Relaxed structures from a DFT study of the reaction GeH4(g) → GeH3* + H* (dissociative adsorption; GeH3 goes to the Si atom and H to the As atom) at the two atoms of one dimer (bare Si and bare As) on clean Si(001)-2×1

They can include metastable forms and reference structures, such as a clean host or a free molecule. Learned potentials proposed many of the starting structures, and made any amorphous part.

A slab (AsH32Si111, net moment 1 μB), relaxed in r2SCAN+rVV10 with the first 64 atoms held:
144
Lattice="15.3748 0 0 0 15.3748 0 0 0 25" pbc="T T F"
H 1.922 0.789 6
H 5.766 0.789 6
H 9.609 0.789 6
H 13.453 0.789 6
H 1.922 3.055 6
H 5.766 3.055 6
H 9.609 3.055 6
H 13.453 3.055 6
H 1.922 4.633 6
H 5.766 4.633 6
H 9.609 4.633 6
H 13.453 4.633 6
H 1.922 6.899 6
H 5.766 6.899 6
H 9.609 6.899 6
H 13.453 6.899 6
H 1.922 8.476 6
H 5.766 8.476 6
H 9.609 8.476 6
H 13.453 8.476 6
H 1.922 10.742 6
H 5.766 10.742 6
H 9.609 10.742 6
H 13.453 10.742 6
H 1.922 12.32 6
H 5.766 12.32 6
H 9.609 12.32 6
H 13.453 12.32 6
H 1.922 14.586 6
H 5.766 14.586 6
H 9.609 14.586 6
H 13.453 14.586 6
Si 1.922 1.922 6.968
Si 5.766 1.922 6.968
Si 9.609 1.922 6.968
Si 13.453 1.922 6.968
Si 1.922 5.766 6.968
Si 5.766 5.766 6.968
Si 9.609 5.766 6.968
Si 13.453 5.766 6.968
Si 1.922 9.609 6.968
Si 5.766 9.609 6.968
Si 9.609 9.609 6.968
Si 13.453 9.609 6.968
Si 1.922 13.453 6.968
Si 5.766 13.453 6.968
Si 9.609 13.453 6.968
Si 13.453 13.453 6.968
Si 0 1.922 8.327
Si 3.844 1.922 8.327
Si 7.687 1.922 8.327
Si 11.531 1.922 8.327
Si 0 5.766 8.327
Si 3.844 5.766 8.327
Si 7.687 5.766 8.327
Si 11.531 5.766 8.327
Si 0 9.609 8.327
Si 3.844 9.609 8.327
Si 7.687 9.609 8.327
Si 11.531 9.609 8.327
Si 0 13.453 8.327
Si 3.844 13.453 8.327
Si 7.687 13.453 8.327
Si 11.531 13.453 8.327
Si 3.862 0 9.688
Si 7.626 0 9.683
Si 11.548 0 9.685
Si 15.312 0 9.681
Si 3.905 3.843 9.68
Si 7.672 3.842 9.685
Si 11.589 3.845 9.686
Si 15.352 3.845 9.688
Si 3.857 7.687 9.686
Si 7.624 7.687 9.674
Si 11.556 7.687 9.679
Si 15.313 7.687 9.68
Si 3.905 11.532 9.681
Si 7.673 11.533 9.686
Si 11.59 11.53 9.686
Si 15.353 11.53 9.688
Si 1.891 0.002 10.942
Si 9.58 0 10.942
Si 1.951 3.846 10.938
Si 1.889 7.688 10.943
Si 9.581 7.688 10.921
Si 1.951 11.533 10.939
Si 9.635 3.842 10.951
Si 9.635 11.534 10.952
Si 5.742 -0.001 11.146
Si 13.426 0 11.14
Si 5.794 3.836 11.137
Si 13.474 3.85 11.15
Si 5.741 7.687 11.134
Si 13.432 7.687 11.139
Si 5.794 11.537 11.138
Si 13.474 11.524 11.15
Si 9.638 5.778 12.247
Si 9.638 9.596 12.247
Si 1.924 1.926 12.266
Si 9.614 1.917 12.273
Si 1.919 5.765 12.269
Si 1.92 9.613 12.267
Si 1.925 13.454 12.268
Si 9.614 13.459 12.277
Si 13.457 1.921 12.548
Si 5.753 5.764 12.537
Si 5.752 9.609 12.537
Si 13.457 13.453 12.549
Si 5.772 1.921 12.558
Si 13.442 5.775 12.56
Si 13.443 9.598 12.561
Si 5.773 13.452 12.558
Si 0.108 1.815 13.802
Si 7.803 1.802 13.814
Si 3.738 2.029 13.802
Si 11.433 2.027 13.805
Si 3.735 5.652 13.805
Si 7.8 5.791 13.756
Si 11.391 5.751 13.781
Si 0.102 5.871 13.804
Si 0.103 9.5 13.804
Si 7.801 9.583 13.755
Si 11.39 9.622 13.78
Si 3.734 9.719 13.804
Si 3.74 13.343 13.806
Si 11.436 13.345 13.808
Si 0.11 13.558 13.803
Si 7.802 13.572 13.817
Si 0.989 3.843 14.54
Si 8.732 3.809 14.536
Si 2.857 7.685 14.535
Si 0.991 11.527 14.539
Si 8.73 11.565 14.538
Si 2.854 15.373 14.535
Si 10.548 15.373 14.554
Si 8.579 7.687 14.904
Si 10.945 3.887 15.207
As 10.985 7.687 15.187
Si 10.943 11.486 15.207
Si 0.631 -0.001 15.26
Si 8.323 0 15.277
Si 3.215 3.84 15.268
Si 0.637 7.685 15.257
Si 3.217 11.531 15.268

A slab (AsGeH36Si111, net moment 1 μB), relaxed in r2SCAN+rVV10 with the first 64 atoms held:
149
Lattice="15.3748 0 0 0 15.3748 0 0 0 25" pbc="T T F"
H 1.922 0.789 6
H 5.766 0.789 6
H 9.609 0.789 6
H 13.453 0.789 6
H 1.922 3.055 6
H 5.766 3.055 6
H 9.609 3.055 6
H 13.453 3.055 6
H 1.922 4.633 6
H 5.766 4.633 6
H 9.609 4.633 6
H 13.453 4.633 6
H 1.922 6.899 6
H 5.766 6.899 6
H 9.609 6.899 6
H 13.453 6.899 6
H 1.922 8.476 6
H 5.766 8.476 6
H 9.609 8.476 6
H 13.453 8.476 6
H 1.922 10.742 6
H 5.766 10.742 6
H 9.609 10.742 6
H 13.453 10.742 6
H 1.922 12.32 6
H 5.766 12.32 6
H 9.609 12.32 6
H 13.453 12.32 6
H 1.922 14.586 6
H 5.766 14.586 6
H 9.609 14.586 6
H 13.453 14.586 6
Si 1.922 1.922 6.968
Si 5.766 1.922 6.968
Si 9.609 1.922 6.968
Si 13.453 1.922 6.968
Si 1.922 5.766 6.968
Si 5.766 5.766 6.968
Si 9.609 5.766 6.968
Si 13.453 5.766 6.968
Si 1.922 9.609 6.968
Si 5.766 9.609 6.968
Si 9.609 9.609 6.968
Si 13.453 9.609 6.968
Si 1.922 13.453 6.968
Si 5.766 13.453 6.968
Si 9.609 13.453 6.968
Si 13.453 13.453 6.968
Si 0 1.922 8.327
Si 3.844 1.922 8.327
Si 7.687 1.922 8.327
Si 11.531 1.922 8.327
Si 0 5.766 8.327
Si 3.844 5.766 8.327
Si 7.687 5.766 8.327
Si 11.531 5.766 8.327
Si 0 9.609 8.327
Si 3.844 9.609 8.327
Si 7.687 9.609 8.327
Si 11.531 9.609 8.327
Si 0 13.453 8.327
Si 3.844 13.453 8.327
Si 7.687 13.453 8.327
Si 11.531 13.453 8.327
Si 3.863 0 9.691
Si 7.634 0 9.692
Si 11.547 0 9.691
Si 15.318 0 9.685
Si 3.894 3.842 9.68
Si 7.666 3.842 9.684
Si 11.584 3.845 9.689
Si 15.349 3.846 9.688
Si 3.855 7.687 9.681
Si 7.63 7.687 9.672
Si 11.571 7.687 9.669
Si 15.323 7.687 9.679
Si 3.894 11.533 9.68
Si 7.666 11.533 9.682
Si 11.588 11.53 9.686
Si 15.351 11.53 9.687
Si 1.942 3.842 10.946
Si 9.599 7.686 10.903
Si 1.943 11.535 10.946
Si 9.627 11.543 10.945
Si 1.896 0 10.952
Si 9.585 0.001 10.966
Si 9.623 3.833 10.953
Si 1.896 7.687 10.951
Si 5.745 0.001 11.15
Si 13.43 0.001 11.143
Si 5.785 3.828 11.131
Si 5.742 7.686 11.123
Si 13.441 7.688 11.135
Si 5.785 11.546 11.129
Si 13.47 3.847 11.152
Si 13.472 11.528 11.151
Si 9.642 5.781 12.229
Si 9.65 9.597 12.218
Si 1.926 1.924 12.275
Si 9.618 1.922 12.3
Si 1.916 5.762 12.27
Si 1.916 9.613 12.268
Si 1.925 13.451 12.277
Si 9.622 13.451 12.295
Si 5.725 5.762 12.517
Si 5.726 9.611 12.512
Si 5.767 1.923 12.562
Si 13.461 1.921 12.554
Si 13.449 5.779 12.556
Si 13.453 9.597 12.555
Si 5.766 13.451 12.559
Si 13.462 13.454 12.552
Si 7.78 5.723 13.716
Si 7.788 9.644 13.698
Si 0.112 1.815 13.806
Si 7.796 1.812 13.818
Si 3.738 2.028 13.807
Si 11.443 2.029 13.815
Si 3.725 5.648 13.808
Si 11.392 5.732 13.771
Si 0.105 5.866 13.805
Si 0.108 9.508 13.805
Si 11.394 9.646 13.767
Si 3.725 9.723 13.802
Si 3.739 13.345 13.808
Si 11.444 13.347 13.812
Si 0.112 13.558 13.808
Si 7.795 13.562 13.815
Si 2.862 -0.001 14.537
Si 0.985 3.84 14.543
Si 2.858 7.686 14.52
Si 0.987 11.533 14.546
Si 10.578 0.001 14.569
Si 8.739 3.794 14.581
Si 8.653 7.685 14.632
Si 8.751 11.579 14.553
Si 10.967 3.894 15.232
Si 0.644 7.687 15.248
As 10.981 7.691 15.168
Si 10.97 11.483 15.229
Si 8.346 15.372 15.248
Si 0.64 0 15.26
Si 3.213 3.838 15.274
Si 3.218 11.532 15.273
H 5.64 8.095 16.192
H 8.066 7.636 16.346
Ge 6.817 8.266 17.136
H 7.203 9.709 17.378
H 6.729 7.418 18.391

A slab (AsGeH36Si111, net moment 1 μB), relaxed in r2SCAN+rVV10 with the first 64 atoms held:
149
Lattice="15.3748 0 0 0 15.3748 0 0 0 25" pbc="T T F"
H 1.922 0.789 6
H 5.766 0.789 6
H 9.609 0.789 6
H 13.453 0.789 6
H 1.922 3.055 6
H 5.766 3.055 6
H 9.609 3.055 6
H 13.453 3.055 6
H 1.922 4.633 6
H 5.766 4.633 6
H 9.609 4.633 6
H 13.453 4.633 6
H 1.922 6.899 6
H 5.766 6.899 6
H 9.609 6.899 6
H 13.453 6.899 6
H 1.922 8.476 6
H 5.766 8.476 6
H 9.609 8.476 6
H 13.453 8.476 6
H 1.922 10.742 6
H 5.766 10.742 6
H 9.609 10.742 6
H 13.453 10.742 6
H 1.922 12.32 6
H 5.766 12.32 6
H 9.609 12.32 6
H 13.453 12.32 6
H 1.922 14.586 6
H 5.766 14.586 6
H 9.609 14.586 6
H 13.453 14.586 6
Si 1.922 1.922 6.968
Si 5.766 1.922 6.968
Si 9.609 1.922 6.968
Si 13.453 1.922 6.968
Si 1.922 5.766 6.968
Si 5.766 5.766 6.968
Si 9.609 5.766 6.968
Si 13.453 5.766 6.968
Si 1.922 9.609 6.968
Si 5.766 9.609 6.968
Si 9.609 9.609 6.968
Si 13.453 9.609 6.968
Si 1.922 13.453 6.968
Si 5.766 13.453 6.968
Si 9.609 13.453 6.968
Si 13.453 13.453 6.968
Si 0 1.922 8.327
Si 3.844 1.922 8.327
Si 7.687 1.922 8.327
Si 11.531 1.922 8.327
Si 0 5.766 8.327
Si 3.844 5.766 8.327
Si 7.687 5.766 8.327
Si 11.531 5.766 8.327
Si 0 9.609 8.327
Si 3.844 9.609 8.327
Si 7.687 9.609 8.327
Si 11.531 9.609 8.327
Si 0 13.453 8.327
Si 3.844 13.453 8.327
Si 7.687 13.453 8.327
Si 11.531 13.453 8.327
Si 3.864 0 9.692
Si 7.637 0 9.69
Si 11.549 0 9.69
Si 15.315 0 9.684
Si 3.893 3.842 9.681
Si 7.665 3.842 9.682
Si 11.58 3.844 9.685
Si 15.346 3.843 9.684
Si 3.862 7.687 9.684
Si 7.632 7.687 9.676
Si 11.569 7.688 9.672
Si 15.332 7.688 9.684
Si 3.893 11.533 9.68
Si 7.665 11.533 9.682
Si 11.579 11.531 9.685
Si 15.345 11.532 9.684
Si 1.892 0 10.949
Si 1.937 3.84 10.942
Si 9.6 7.687 10.913
Si 1.936 11.535 10.94
Si 9.588 0 10.964
Si 9.623 3.836 10.951
Si 1.907 7.688 10.96
Si 9.622 11.537 10.951
Si 5.749 0.001 11.148
Si 13.431 0 11.145
Si 5.785 3.831 11.131
Si 13.466 3.839 11.143
Si 5.746 7.688 11.133
Si 13.446 7.688 11.135
Si 5.785 11.544 11.131
Si 13.465 11.535 11.144
Si 9.642 5.778 12.234
Si 9.64 9.595 12.237
Si 1.925 1.924 12.274
Si 9.615 1.922 12.293
Si 1.947 5.757 12.27
Si 1.946 9.619 12.269
Si 1.927 13.451 12.273
Si 9.617 13.451 12.292
Si 5.732 5.757 12.526
Si 13.426 5.769 12.545
Si 5.731 9.618 12.526
Si 13.425 9.606 12.546
Si 5.775 1.923 12.559
Si 13.457 1.92 12.557
Si 5.774 13.453 12.557
Si 13.455 13.454 12.556
Si 7.787 5.733 13.722
Si 7.783 9.643 13.726
Si 0.11 1.806 13.812
Si 7.802 1.821 13.819
Si 3.745 2.024 13.803
Si 11.437 2.034 13.814
Si 3.727 5.652 13.805
Si 11.386 5.727 13.777
Si 0.092 5.777 13.769
Si 0.091 9.598 13.767
Si 11.384 9.647 13.78
Si 3.725 9.726 13.803
Si 11.436 13.337 13.817
Si 3.746 13.351 13.804
Si 0.11 13.57 13.809
Si 7.8 13.557 13.816
Si 2.862 0.001 14.536
Si 10.572 -0.001 14.561
Si 1.035 3.8 14.557
Si 8.728 3.807 14.603
Si 1.037 11.576 14.554
Si 8.73 11.571 14.591
Si 8.638 7.687 14.675
Si 3.108 7.689 14.775
Si 0.811 7.688 14.91
Si 8.344 0 15.243
Si 10.967 3.891 15.243
As 10.983 7.686 15.169
Si 10.961 11.483 15.249
Si 0.64 -0.001 15.266
Si 3.259 3.834 15.274
Si 3.258 11.543 15.276
H 5.539 7.593 16.427
H 8.008 7.668 16.396
Ge 6.733 7.507 17.365
H 6.892 6.148 18.018
H 6.824 8.665 18.342

A slab (AsGeH36Si111, net moment 1 μB), relaxed in r2SCAN+rVV10 with the first 64 atoms held:
149
Lattice="15.3748 0 0 0 15.3748 0 0 0 25" pbc="T T F"
H 1.922 0.789 6
H 5.766 0.789 6
H 9.609 0.789 6
H 13.453 0.789 6
H 1.922 3.055 6
H 5.766 3.055 6
H 9.609 3.055 6
H 13.453 3.055 6
H 1.922 4.633 6
H 5.766 4.633 6
H 9.609 4.633 6
H 13.453 4.633 6
H 1.922 6.899 6
H 5.766 6.899 6
H 9.609 6.899 6
H 13.453 6.899 6
H 1.922 8.476 6
H 5.766 8.476 6
H 9.609 8.476 6
H 13.453 8.476 6
H 1.922 10.742 6
H 5.766 10.742 6
H 9.609 10.742 6
H 13.453 10.742 6
H 1.922 12.32 6
H 5.766 12.32 6
H 9.609 12.32 6
H 13.453 12.32 6
H 1.922 14.586 6
H 5.766 14.586 6
H 9.609 14.586 6
H 13.453 14.586 6
Si 1.922 1.922 6.968
Si 5.766 1.922 6.968
Si 9.609 1.922 6.968
Si 13.453 1.922 6.968
Si 1.922 5.766 6.968
Si 5.766 5.766 6.968
Si 9.609 5.766 6.968
Si 13.453 5.766 6.968
Si 1.922 9.609 6.968
Si 5.766 9.609 6.968
Si 9.609 9.609 6.968
Si 13.453 9.609 6.968
Si 1.922 13.453 6.968
Si 5.766 13.453 6.968
Si 9.609 13.453 6.968
Si 13.453 13.453 6.968
Si 0 1.922 8.327
Si 3.844 1.922 8.327
Si 7.687 1.922 8.327
Si 11.531 1.922 8.327
Si 0 5.766 8.327
Si 3.844 5.766 8.327
Si 7.687 5.766 8.327
Si 11.531 5.766 8.327
Si 0 9.609 8.327
Si 3.844 9.609 8.327
Si 7.687 9.609 8.327
Si 11.531 9.609 8.327
Si 0 13.453 8.327
Si 3.844 13.453 8.327
Si 7.687 13.453 8.327
Si 11.531 13.453 8.327
Si 3.865 0 9.691
Si 7.637 0 9.689
Si 11.55 0 9.689
Si 15.315 0 9.684
Si 3.893 3.842 9.681
Si 7.666 3.842 9.682
Si 11.58 3.844 9.685
Si 15.346 3.843 9.685
Si 3.862 7.687 9.684
Si 7.632 7.687 9.677
Si 11.568 7.687 9.673
Si 15.331 7.687 9.684
Si 3.893 11.533 9.68
Si 7.665 11.533 9.682
Si 11.579 11.531 9.685
Si 15.345 11.532 9.685
Si 1.893 0 10.949
Si 1.937 3.841 10.941
Si 9.599 7.688 10.915
Si 1.937 11.534 10.941
Si 9.589 0 10.961
Si 9.624 3.837 10.951
Si 1.906 7.687 10.959
Si 9.623 11.537 10.951
Si 5.749 0.001 11.147
Si 13.43 0 11.145
Si 5.785 3.831 11.131
Si 13.466 3.84 11.144
Si 5.746 7.687 11.134
Si 13.445 7.688 11.135
Si 5.785 11.544 11.131
Si 13.465 11.535 11.144
Si 9.642 5.779 12.237
Si 9.641 9.596 12.239
Si 1.928 1.923 12.272
Si 9.617 1.922 12.29
Si 1.947 5.758 12.27
Si 1.947 9.617 12.27
Si 1.928 13.451 12.273
Si 9.616 13.452 12.29
Si 5.733 5.757 12.526
Si 13.425 5.769 12.546
Si 5.732 9.618 12.526
Si 13.424 9.606 12.547
Si 5.777 1.922 12.558
Si 13.456 1.92 12.557
Si 5.775 13.453 12.557
Si 13.453 13.454 12.557
Si 7.785 5.735 13.725
Si 7.783 9.642 13.727
Si 0.111 1.805 13.808
Si 7.804 1.818 13.815
Si 3.747 2.023 13.804
Si 11.435 2.035 13.816
Si 3.727 5.653 13.804
Si 11.385 5.729 13.78
Si 0.091 5.778 13.768
Si 0.091 9.598 13.767
Si 11.384 9.647 13.782
Si 3.726 9.722 13.805
Si 11.435 13.337 13.818
Si 3.747 13.352 13.805
Si 0.109 13.569 13.808
Si 7.803 13.558 13.815
Si 2.86 0 14.535
Si 10.568 -0.001 14.562
Si 1.037 3.799 14.553
Si 8.725 3.807 14.6
Si 1.037 11.576 14.553
Si 8.724 11.57 14.599
Si 8.632 7.688 14.684
Si 3.118 7.687 14.788
Si 0.817 7.688 14.906
Si 8.34 0 15.247
Si 10.961 3.891 15.243
As 10.979 7.687 15.171
Si 10.959 11.484 15.249
Si 0.636 0 15.263
Si 3.258 3.833 15.272
Si 3.258 11.542 15.273
H 7.985 7.681 16.409
H 5.526 7.584 16.591
Ge 6.774 7.567 17.462
H 6.98 6.251 18.189
H 6.896 8.78 18.364

A slab (AsGeH36Si111, net moment 1 μB), relaxed in r2SCAN+rVV10 with the first 64 atoms held:
149
Lattice="15.3748 0 0 0 15.3748 0 0 0 25" pbc="T T F"
H 1.922 0.789 6
H 5.766 0.789 6
H 9.609 0.789 6
H 13.453 0.789 6
H 1.922 3.055 6
H 5.766 3.055 6
H 9.609 3.055 6
H 13.453 3.055 6
H 1.922 4.633 6
H 5.766 4.633 6
H 9.609 4.633 6
H 13.453 4.633 6
H 1.922 6.899 6
H 5.766 6.899 6
H 9.609 6.899 6
H 13.453 6.899 6
H 1.922 8.476 6
H 5.766 8.476 6
H 9.609 8.476 6
H 13.453 8.476 6
H 1.922 10.742 6
H 5.766 10.742 6
H 9.609 10.742 6
H 13.453 10.742 6
H 1.922 12.32 6
H 5.766 12.32 6
H 9.609 12.32 6
H 13.453 12.32 6
H 1.922 14.586 6
H 5.766 14.586 6
H 9.609 14.586 6
H 13.453 14.586 6
Si 1.922 1.922 6.968
Si 5.766 1.922 6.968
Si 9.609 1.922 6.968
Si 13.453 1.922 6.968
Si 1.922 5.766 6.968
Si 5.766 5.766 6.968
Si 9.609 5.766 6.968
Si 13.453 5.766 6.968
Si 1.922 9.609 6.968
Si 5.766 9.609 6.968
Si 9.609 9.609 6.968
Si 13.453 9.609 6.968
Si 1.922 13.453 6.968
Si 5.766 13.453 6.968
Si 9.609 13.453 6.968
Si 13.453 13.453 6.968
Si 0 1.922 8.327
Si 3.844 1.922 8.327
Si 7.687 1.922 8.327
Si 11.531 1.922 8.327
Si 0 5.766 8.327
Si 3.844 5.766 8.327
Si 7.687 5.766 8.327
Si 11.531 5.766 8.327
Si 0 9.609 8.327
Si 3.844 9.609 8.327
Si 7.687 9.609 8.327
Si 11.531 9.609 8.327
Si 0 13.453 8.327
Si 3.844 13.453 8.327
Si 7.687 13.453 8.327
Si 11.531 13.453 8.327
Si 3.863 0 9.689
Si 7.635 0 9.693
Si 11.544 0 9.693
Si 15.317 0 9.685
Si 3.896 3.843 9.682
Si 7.662 3.841 9.682
Si 11.584 3.844 9.687
Si 15.357 3.844 9.684
Si 3.858 7.687 9.682
Si 7.627 7.688 9.674
Si 11.567 7.687 9.669
Si 15.325 7.688 9.679
Si 3.897 11.532 9.682
Si 7.663 11.533 9.682
Si 11.585 11.53 9.687
Si 15.357 11.531 9.684
Si 1.896 0 10.949
Si 1.945 3.842 10.95
Si 9.621 3.83 10.947
Si 1.898 7.687 10.95
Si 9.596 7.688 10.906
Si 1.945 11.532 10.95
Si 9.624 11.542 10.948
Si 9.584 0 10.974
Si 5.743 0.001 11.147
Si 13.428 0.001 11.142
Si 5.786 3.833 11.136
Si 13.477 3.837 11.138
Si 5.742 7.688 11.131
Si 13.438 7.688 11.131
Si 5.786 11.542 11.136
Si 13.478 11.538 11.139
Si 9.608 5.776 12.218
Si 9.612 9.597 12.223
Si 1.927 1.92 12.274
Si 9.62 1.927 12.303
Si 1.919 5.765 12.271
Si 1.92 9.609 12.271
Si 9.621 13.447 12.301
Si 1.926 13.453 12.273
Si 5.739 5.764 12.528
Si 13.47 5.768 12.535
Si 5.739 9.611 12.528
Si 13.472 9.608 12.537
Si 5.765 1.922 12.558
Si 13.464 1.92 12.553
Si 5.764 13.454 12.557
Si 13.464 13.456 12.553
Si 11.398 5.621 13.705
Si 7.792 5.77 13.734
Si 7.793 9.604 13.735
Si 11.402 9.754 13.715
Si 0.114 1.813 13.804
Si 7.791 1.81 13.82
Si 3.737 2.028 13.807
Si 11.446 2.025 13.814
Si 3.728 5.658 13.807
Si 0.109 5.866 13.807
Si 0.112 9.508 13.806
Si 3.729 9.721 13.808
Si 3.736 13.351 13.805
Si 11.446 13.35 13.813
Si 0.114 13.563 13.804
Si 7.791 13.565 13.818
Si 2.857 0.003 14.54
Si 0.989 3.838 14.537
Si 2.857 7.69 14.533
Si 0.989 11.537 14.537
Si 10.581 0 14.576
Si 8.713 3.801 14.556
Si 8.718 11.574 14.55
Si 8.447 7.687 14.94
As 10.885 7.683 14.872
Si 10.942 3.873 15.248
Si 0.632 0 15.267
Si 8.347 -0.001 15.253
Si 3.212 3.842 15.265
Si 0.632 7.688 15.259
Si 3.213 11.538 15.265
Si 10.943 11.507 15.252
H 8.101 7.686 16.388
H 12.871 6.534 17.087
Ge 11.803 7.613 17.117
H 12.384 8.99 17.385
H 10.677 7.275 18.078

A slab (AsGeH36Si111, net moment 1 μB), relaxed in r2SCAN+rVV10 with the first 64 atoms held:
149
Lattice="15.3748 0 0 0 15.3748 0 0 0 25" pbc="T T F"
H 1.922 0.789 6
H 5.766 0.789 6
H 9.609 0.789 6
H 13.453 0.789 6
H 1.922 3.055 6
H 5.766 3.055 6
H 9.609 3.055 6
H 13.453 3.055 6
H 1.922 4.633 6
H 5.766 4.633 6
H 9.609 4.633 6
H 13.453 4.633 6
H 1.922 6.899 6
H 5.766 6.899 6
H 9.609 6.899 6
H 13.453 6.899 6
H 1.922 8.476 6
H 5.766 8.476 6
H 9.609 8.476 6
H 13.453 8.476 6
H 1.922 10.742 6
H 5.766 10.742 6
H 9.609 10.742 6
H 13.453 10.742 6
H 1.922 12.32 6
H 5.766 12.32 6
H 9.609 12.32 6
H 13.453 12.32 6
H 1.922 14.586 6
H 5.766 14.586 6
H 9.609 14.586 6
H 13.453 14.586 6
Si 1.922 1.922 6.968
Si 5.766 1.922 6.968
Si 9.609 1.922 6.968
Si 13.453 1.922 6.968
Si 1.922 5.766 6.968
Si 5.766 5.766 6.968
Si 9.609 5.766 6.968
Si 13.453 5.766 6.968
Si 1.922 9.609 6.968
Si 5.766 9.609 6.968
Si 9.609 9.609 6.968
Si 13.453 9.609 6.968
Si 1.922 13.453 6.968
Si 5.766 13.453 6.968
Si 9.609 13.453 6.968
Si 13.453 13.453 6.968
Si 0 1.922 8.327
Si 3.844 1.922 8.327
Si 7.687 1.922 8.327
Si 11.531 1.922 8.327
Si 0 5.766 8.327
Si 3.844 5.766 8.327
Si 7.687 5.766 8.327
Si 11.531 5.766 8.327
Si 0 9.609 8.327
Si 3.844 9.609 8.327
Si 7.687 9.609 8.327
Si 11.531 9.609 8.327
Si 0 13.453 8.327
Si 3.844 13.453 8.327
Si 7.687 13.453 8.327
Si 11.531 13.453 8.327
Si 3.863 0 9.689
Si 7.636 0 9.694
Si 11.543 0 9.694
Si 15.315 0 9.685
Si 3.897 3.842 9.681
Si 7.664 3.842 9.682
Si 11.584 3.844 9.687
Si 15.356 3.844 9.685
Si 3.858 7.687 9.681
Si 7.629 7.688 9.675
Si 11.567 7.687 9.67
Si 15.323 7.688 9.68
Si 3.896 11.532 9.681
Si 7.664 11.533 9.682
Si 11.584 11.53 9.687
Si 15.356 11.531 9.685
Si 1.895 -0.001 10.947
Si 1.946 3.841 10.947
Si 9.623 3.829 10.949
Si 1.897 7.687 10.949
Si 9.599 7.687 10.91
Si 1.946 11.532 10.947
Si 9.624 11.545 10.947
Si 9.584 0 10.977
Si 5.743 0.001 11.146
Si 13.426 0.001 11.144
Si 5.786 3.832 11.133
Si 13.477 3.837 11.14
Si 5.741 7.688 11.129
Si 13.435 7.688 11.134
Si 5.785 11.543 11.133
Si 13.477 11.538 11.14
Si 9.613 5.774 12.222
Si 9.613 9.601 12.221
Si 1.927 1.92 12.273
Si 9.619 1.927 12.305
Si 1.92 5.764 12.269
Si 1.92 9.61 12.27
Si 9.62 13.447 12.304
Si 1.926 13.453 12.272
Si 5.738 5.762 12.523
Si 13.469 5.767 12.54
Si 5.737 9.613 12.523
Si 13.469 9.608 12.541
Si 5.766 1.922 12.557
Si 13.461 1.92 12.556
Si 5.765 13.453 12.556
Si 13.46 13.456 12.555
Si 11.4 5.602 13.721
Si 7.789 5.771 13.724
Si 7.789 9.604 13.723
Si 11.4 9.773 13.721
Si 0.114 1.812 13.804
Si 7.79 1.813 13.818
Si 3.738 2.029 13.805
Si 11.442 2.025 13.817
Si 3.73 5.656 13.806
Si 0.112 5.866 13.807
Si 0.112 9.508 13.807
Si 3.73 9.722 13.807
Si 11.442 13.348 13.818
Si 3.736 13.35 13.803
Si 0.114 13.562 13.803
Si 7.789 13.562 13.818
Si 2.856 0.003 14.537
Si 0.993 3.837 14.539
Si 2.859 7.689 14.532
Si 0.991 11.536 14.54
Si 10.58 0 14.576
Si 8.704 3.805 14.562
Si 8.708 11.57 14.557
As 10.844 7.688 14.832
Si 8.403 7.688 14.95
Si 0.635 0 15.264
Si 8.345 0 15.25
Si 3.217 3.842 15.266
Si 10.934 3.864 15.267
Si 0.636 7.686 15.257
Si 3.215 11.538 15.266
Si 10.935 11.511 15.269
H 11.318 7.689 16.267
Ge 7.761 7.688 17.233
H 6.236 7.716 17.284
H 8.269 6.427 17.921
H 8.315 8.921 17.935
